Relaxed surfaces of NbZr3N4 (Pm-3m)

Miller indices refer to the conventional cell with roughly a = 4.5 Å. A slab's termination, or an adsorbate's site, needn't be the most stable one. Unless it was free, the lattice is the bulk crystal's, which may come from another functional.

A (100) slab (12 N, 3 Nb and 9 Zr atoms), relaxed in r2SCAN with the first 8 atoms held:
24
Lattice="4.5427 0 0 0 4.5427 0 0 0 26.3569" pbc="T T F"
Nb 0 0 12.043
N 2.271 0 12.043
N 0 2.271 12.043
Zr 2.271 2.271 12.043
N 0 0 14.314
Zr 2.271 0 14.314
Zr 0 2.271 14.314
N 2.271 2.271 14.314
N 2.271 0 7.425
N 0 2.271 7.425
Zr 2.271 2.271 7.563
Nb 0 0 7.7
N 2.271 2.271 9.741
N 0 0 9.802
Zr 2.271 0 9.773
Zr 0 2.271 9.773
Nb 0 0 16.606
N 2.271 0 16.596
N 0 2.271 16.596
Zr 2.271 2.271 16.568
Zr 2.271 0 18.743
Zr 0 2.271 18.743
N 0 0 18.948
N 2.271 2.271 18.904

A (310) slab (32 N, 8 Nb and 24 Zr atoms), relaxed in r2SCAN with the first 24 atoms held:
64
Lattice="4.5427 0 0 0 14.3654 0 0 0 25.7741" pbc="T T F"
Nb 0 1.437 11.091
N 2.271 1.437 11.091
Zr 0 8.619 11.091
N 2.271 8.619 11.091
N 0 6.464 11.81
Zr 2.271 6.464 11.81
N 0 13.647 11.81
Zr 2.271 13.647 11.81
Zr 0 4.31 12.528
N 2.271 4.31 12.528
Nb 0 11.492 12.528
N 2.271 11.492 12.528
N 0 2.155 13.246
Zr 2.271 2.155 13.246
N 0 9.338 13.246
Zr 2.271 9.338 13.246
Zr 0 0 13.964
N 2.271 0 13.964
Nb 0 7.183 13.964
N 2.271 7.183 13.964
N 0 5.028 14.683
Zr 2.271 5.028 14.683
N 0 12.211 14.683
Zr 2.271 12.211 14.683
N 0 4.958 7.549
N 0 11.978 7.546
Zr 2.271 11.979 7.616
Zr 2.271 4.945 7.663
N 2.271 2.927 8.197
N 2.271 10.038 8.165
Zr 0 2.898 8.401
Nb 0 10.056 8.517
N 0 0.741 8.832
N 0 7.931 8.859
Zr 2.271 0.842 9.047
Zr 2.271 8.006 9.011
Nb 0 5.965 9.488
N 2.271 5.754 9.624
N 2.271 12.96 9.555
Zr 0 13.081 9.567
Zr 2.271 3.613 10.438
N 0 3.678 10.381
Zr 2.271 10.807 10.413
N 0 10.853 10.449
Nb 0 2.839 15.44
N 2.271 2.844 15.412
Zr 0 10.043 15.392
N 2.271 10.033 15.401
Zr 2.271 0.627 16.222
N 0 0.651 16.198
N 0 7.839 16.174
Zr 2.271 7.804 16.225
Zr 0 5.612 16.741
Nb 0 12.743 16.697
N 2.271 5.704 16.837
N 2.271 12.923 16.844
Zr 2.271 3.572 17.438
Zr 2.271 10.811 17.476
N 0 3.619 17.694
N 0 10.899 17.708
Nb 0 8.879 17.974
Zr 0 1.575 18.124
N 2.271 1.544 18.238
N 2.271 8.769 18.188
